Relaxed structures: P42/mnm MgF2(110) on F-43m TiPtGe(110)

4 cells of MgF2(110) on 3 of TiPtGe(110), with [001] along [001]; the film is strained by −1.9% and −2.9% in the plane and +0.9% along its normal. The learned potential PET-MAD placed the film on the substrate, for up to three pairs of terminations. DFT then relaxed up to 6 Å on each side of the interface, with the rest of the substrate held and the rest of the film rigid, and the same atoms of each slab alone.

The interface (96 F, 33 Ge, 48 Mg, 33 Pt and 33 Ti atoms), relaxed in r2SCAN+rVV10:
243
Lattice="0 5.937 0 -12.5942 0 0 0 0 56" pbc="T T F"
Ge -8.395 2.986 6.981
Ge -4.197 2.986 6.981
Ge 0.001 2.986 6.981
Pt -10.494 4.435 7.146
Pt -6.296 4.435 7.146
Pt -2.098 4.435 7.146
Ti -12.592 5.911 7.073
Ti -8.394 5.911 7.073
Ti -4.196 5.911 7.073
Ge -10.494 0.022 9.141
Ge -6.296 0.022 9.141
Ge -2.098 0.022 9.141
Pt -8.398 1.472 9.137
Pt -4.2 1.472 9.137
Pt -0.002 1.472 9.137
Ti -10.494 2.956 9.102
Ti -6.296 2.956 9.102
Ti -2.098 2.956 9.102
Ti -8.395 0.004 11.221
Ti -4.197 0.004 11.221
Ti 0.001 0.004 11.221
Ge -8.396 2.973 11.221
Ge -4.198 2.973 11.221
Ge 0 2.973 11.221
Pt -10.497 4.459 11.206
Pt -6.299 4.459 11.206
Pt -2.1 4.459 11.206
Ge -10.495 0 13.306
Ge -6.297 0 13.306
Ge -2.099 0 13.306
Pt -8.396 1.484 13.306
Pt -4.198 1.484 13.306
Pt 0 1.484 13.306
Ti -10.495 2.969 13.306
Ti -6.297 2.969 13.306
Ti -2.099 2.969 13.306
Ti -8.396 0 15.405
Ti -4.198 0 15.405
Ti 0 0 15.405
Ge -8.396 2.969 15.405
Ge -4.198 2.969 15.405
Ge 0 2.969 15.405
Pt -10.495 4.453 15.405
Pt -6.297 4.453 15.405
Pt -2.099 4.453 15.405
Ge -10.495 0 17.504
Ge -6.297 0 17.504
Ge -2.099 0 17.504
Pt -8.396 1.484 17.504
Pt -4.198 1.484 17.504
Pt 0 1.484 17.504
Ti -10.495 2.969 17.504
Ti -6.297 2.969 17.504
Ti -2.099 2.969 17.504
Ti -8.396 0 19.603
Ti -4.198 0 19.603
Ti 0 0 19.603
Ge -8.396 2.969 19.603
Ge -4.198 2.969 19.603
Ge 0 2.969 19.603
Pt -10.495 4.453 19.603
Pt -6.297 4.453 19.603
Pt -2.099 4.453 19.603
Ge -10.495 0 21.702
Ge -6.297 0 21.702
Ge -2.099 0 21.702
Pt -8.396 1.484 21.702
Pt -4.198 1.484 21.702
Pt 0 1.484 21.702
Ti -10.495 2.969 21.702
Ti -6.297 2.969 21.702
Ti -2.099 2.969 21.702
Ti -8.387 0.004 23.821
Ti -4.208 0.006 23.823
Ge -8.39 2.964 23.809
Ge -4.205 2.965 23.809
Ge 0 2.984 23.767
Pt -10.484 4.453 23.779
Pt -6.297 4.458 23.819
Pt -2.111 4.454 23.778
Ti 0 5.918 23.766
Ge -10.472 0.043 25.834
Ge -2.124 0.044 25.834
Pt -0.001 1.46 25.826
Ge -6.298 0.026 25.943
Pt -8.391 1.476 25.947
Ti -10.534 2.939 25.877
Ti -2.061 2.94 25.876
Ti -6.3 2.953 25.919
Pt -4.206 1.479 25.951
Ge -8.38 3.186 27.809
Ge -4.215 3.196 27.802
Pt -10.569 4.466 27.773
Pt -2.031 4.472 27.774
Ti -0.003 0.041 27.86
Pt -6.3 4.586 28.024
Ge -0.006 2.874 28.126
Ti -8.466 5.881 28.116
Ti -4.135 5.881 28.119
F -9.213 5.833 30.032
F -3.428 5.836 30.043
F -9.486 2.714 30.199
F -3.177 2.71 30.198
Mg -0.023 2.724 31.138
Mg -6.323 5.703 31.241
F -11.389 1.193 31.298
F -1.26 1.201 31.3
Mg -9.466 4.234 31.322
Mg -3.182 4.233 31.321
F -11.39 4.266 31.275
F -1.26 4.259 31.277
Mg -9.464 1.3 31.431
F -7.537 1.288 31.353
F -5.111 1.286 31.366
Mg -3.184 1.301 31.438
F -7.563 4.228 31.438
F -5.084 4.229 31.445
Mg -6.324 2.768 31.473
Mg -0.032 5.695 31.558
F -9.498 2.777 32.733
F -3.15 2.78 32.735
F -9.517 5.708 32.666
F -3.128 5.706 32.669
F -0.033 2.744 33.288
F -6.321 5.724 33.334
F -6.323 2.742 33.403
F -0.031 5.707 33.432
Mg -6.325 1.247 34.674
F -10.723 1.265 34.675
F -8.232 1.254 34.665
F -4.419 1.254 34.66
F -1.928 1.266 34.672
Mg -0.028 1.282 34.68
Mg -9.468 2.75 34.689
Mg -3.182 2.751 34.689
F -10.725 4.229 34.693
F -8.227 4.24 34.682
Mg -6.325 4.245 34.666
F -4.423 4.241 34.679
F -1.925 4.228 34.693
Mg -0.028 4.202 34.682
Mg -9.48 5.712 34.671
Mg -3.169 5.712 34.672
F -6.326 2.743 35.985
F -0.029 2.743 35.985
F -6.326 5.712 35.985
F -0.029 5.712 35.985
F -9.473 2.744 36.658
F -3.176 2.744 36.658
F -9.473 5.712 36.658
F -3.176 5.712 36.658
F -11.376 1.257 37.957
Mg -9.473 1.259 37.958
F -7.571 1.262 37.959
F -5.079 1.257 37.957
Mg -3.176 1.259 37.958
F -1.274 1.262 37.959
Mg -6.325 2.744 37.958
Mg -0.027 2.744 37.958
F -11.376 4.226 37.957
Mg -9.473 4.228 37.958
F -7.571 4.231 37.959
F -5.079 4.226 37.957
Mg -3.176 4.228 37.958
F -1.274 4.231 37.959
Mg -6.325 5.713 37.958
Mg -0.027 5.713 37.958
F -9.474 2.743 39.257
F -3.177 2.743 39.257
F -9.474 5.712 39.257
F -3.177 5.712 39.257
F -6.325 2.744 39.93
F -0.028 2.744 39.93
F -6.325 5.712 39.93
F -0.028 5.712 39.93
F -10.72 1.262 41.231
F -8.227 1.257 41.229
Mg -6.325 1.259 41.23
F -4.422 1.262 41.231
F -1.93 1.257 41.229
Mg -0.027 1.259 41.23
Mg -9.473 2.744 41.23
Mg -3.176 2.744 41.23
F -10.72 4.231 41.231
F -8.227 4.226 41.229
Mg -6.325 4.228 41.23
F -4.422 4.231 41.231
F -1.93 4.226 41.229
Mg -0.027 4.228 41.23
Mg -9.473 5.713 41.23
Mg -3.176 5.713 41.23
F -6.326 2.743 42.53
F -0.029 2.743 42.53
F -6.326 5.712 42.53
F -0.029 5.712 42.53
F -9.473 2.744 43.203
F -3.176 2.744 43.203
F -9.473 5.712 43.203
F -3.176 5.712 43.203
F -11.372 1.259 44.52
Mg -9.473 1.26 44.465
F -7.575 1.258 44.519
F -5.075 1.259 44.52
Mg -3.176 1.26 44.465
F -1.278 1.258 44.519
F -11.372 4.227 44.52
Mg -9.473 4.228 44.465
F -7.575 4.227 44.519
F -5.075 4.227 44.52
Mg -3.176 4.228 44.465
F -1.278 4.227 44.519
Mg -6.325 2.743 44.563
Mg -0.028 2.743 44.563
Mg -6.325 5.712 44.563
Mg -0.028 5.712 44.563
F -9.47 2.743 45.778
F -3.173 2.743 45.778
F -9.47 5.712 45.778
F -3.173 5.712 45.778
F -6.328 2.744 46.547
F -0.031 2.744 46.547
F -6.328 5.713 46.547
F -0.031 5.713 46.547
Mg -9.473 2.744 47.678
Mg -3.176 2.744 47.678
Mg -9.473 5.713 47.678
Mg -3.176 5.713 47.678
F -10.674 1.259 47.905
F -8.271 1.26 47.921
F -4.377 1.259 47.905
F -1.974 1.26 47.921
F -10.674 4.228 47.905
F -8.271 4.228 47.921
F -4.377 4.228 47.905
F -1.974 4.228 47.921
Mg -6.324 1.262 47.975
Mg -0.027 1.262 47.975
Mg -6.324 4.231 47.975
Mg -0.027 4.231 47.975
F -6.322 2.746 49.147
F -0.025 2.746 49.147
F -6.322 5.714 49.147
F -0.025 5.714 49.147

The strained slab of P42/mnm MgF2(110) alone (96 F and 48 Mg atoms), relaxed in r2SCAN+rVV10:
144
Lattice="0 5.937 0 -12.5942 0 0 0 0 33.6" pbc="T T F"
F -9.616 2.71 7.252
F -3.321 2.71 7.252
F -9.613 5.679 7.252
F -3.317 5.679 7.252
F -7.503 1.227 8.315
F -1.206 1.227 8.314
F -7.503 4.193 8.315
F -1.206 4.194 8.314
Mg -9.467 1.226 8.402
Mg -3.171 1.226 8.402
Mg -9.468 4.195 8.402
Mg -3.171 4.195 8.402
F -11.404 1.225 8.663
F -5.107 1.225 8.664
Mg -6.324 2.71 8.698
Mg -0.027 2.71 8.698
F -11.404 4.195 8.662
F -5.106 4.195 8.664
Mg -6.327 5.678 8.699
Mg -0.029 5.679 8.698
F -9.353 2.71 9.836
F -3.054 2.71 9.836
F -9.351 5.679 9.836
F -3.054 5.679 9.836
F -6.421 2.71 10.607
F -0.123 2.71 10.607
F -6.422 5.679 10.607
F -0.124 5.679 10.607
F -10.748 1.226 11.809
F -4.451 1.226 11.809
Mg -9.485 2.71 11.818
Mg -3.188 2.71 11.818
F -10.748 4.195 11.809
F -4.451 4.195 11.809
Mg -9.485 5.679 11.818
Mg -3.188 5.679 11.818
F -8.251 1.226 11.922
Mg -6.354 1.226 11.916
F -1.953 1.226 11.922
Mg -0.057 1.226 11.916
F -8.251 4.194 11.922
Mg -6.354 4.195 11.916
F -1.954 4.194 11.922
Mg -0.057 4.195 11.916
F -6.337 2.71 13.184
F -0.04 2.71 13.184
F -6.337 5.679 13.184
F -0.04 5.679 13.184
F -9.485 2.711 13.857
F -3.188 2.711 13.857
F -9.485 5.679 13.857
F -3.188 5.679 13.857
F -11.387 1.224 15.156
Mg -9.485 1.227 15.157
F -7.582 1.23 15.158
F -5.09 1.224 15.156
Mg -3.187 1.227 15.157
F -1.285 1.23 15.158
Mg -6.336 2.712 15.157
Mg -0.039 2.712 15.157
F -11.387 4.193 15.156
Mg -9.485 4.195 15.157
F -7.582 4.198 15.158
F -5.09 4.193 15.156
Mg -3.187 4.195 15.157
F -1.285 4.198 15.158
Mg -6.336 5.68 15.157
Mg -0.039 5.68 15.157
F -9.486 2.71 16.456
F -3.189 2.71 16.456
F -9.486 5.679 16.456
F -3.189 5.679 16.456
F -6.336 2.711 17.129
F -0.039 2.711 17.129
F -6.336 5.679 17.129
F -0.039 5.679 17.129
F -10.731 1.23 18.43
F -8.238 1.224 18.428
Mg -6.336 1.227 18.429
F -4.434 1.23 18.43
F -1.941 1.224 18.428
Mg -0.039 1.227 18.429
Mg -9.485 2.712 18.429
Mg -3.187 2.712 18.429
F -10.731 4.198 18.43
F -8.238 4.193 18.428
Mg -6.336 4.195 18.429
F -4.434 4.198 18.43
F -1.941 4.193 18.428
Mg -0.039 4.195 18.429
Mg -9.485 5.68 18.429
Mg -3.187 5.68 18.429
F -6.337 2.71 19.729
F -0.04 2.71 19.729
F -6.337 5.679 19.729
F -0.04 5.679 19.729
F -9.485 2.711 20.402
F -3.188 2.711 20.402
F -9.485 5.679 20.402
F -3.188 5.679 20.402
F -11.383 1.226 21.719
Mg -9.485 1.227 21.663
F -7.587 1.226 21.718
F -5.086 1.226 21.719
Mg -3.187 1.227 21.663
F -1.29 1.226 21.718
F -11.383 4.194 21.719
Mg -9.485 4.195 21.663
F -7.587 4.194 21.718
F -5.086 4.194 21.719
Mg -3.187 4.195 21.663
F -1.29 4.194 21.718
Mg -6.337 2.711 21.762
Mg -0.04 2.711 21.762
Mg -6.337 5.679 21.762
Mg -0.04 5.679 21.762
F -9.481 2.71 22.977
F -3.184 2.71 22.977
F -9.481 5.679 22.977
F -3.184 5.679 22.977
F -6.339 2.711 23.746
F -0.042 2.711 23.746
F -6.339 5.68 23.746
F -0.042 5.68 23.746
Mg -9.484 2.711 24.877
Mg -3.187 2.711 24.877
Mg -9.484 5.68 24.877
Mg -3.187 5.68 24.877
F -10.686 1.226 25.104
F -8.283 1.227 25.12
F -4.389 1.226 25.104
F -1.985 1.227 25.12
F -10.686 4.195 25.104
F -8.283 4.195 25.12
F -4.389 4.195 25.104
F -1.985 4.195 25.12
Mg -6.335 1.229 25.174
Mg -0.038 1.229 25.174
Mg -6.335 4.198 25.174
Mg -0.038 4.198 25.174
F -6.334 2.713 26.346
F -0.037 2.713 26.346
F -6.334 5.681 26.346
F -0.037 5.681 26.346
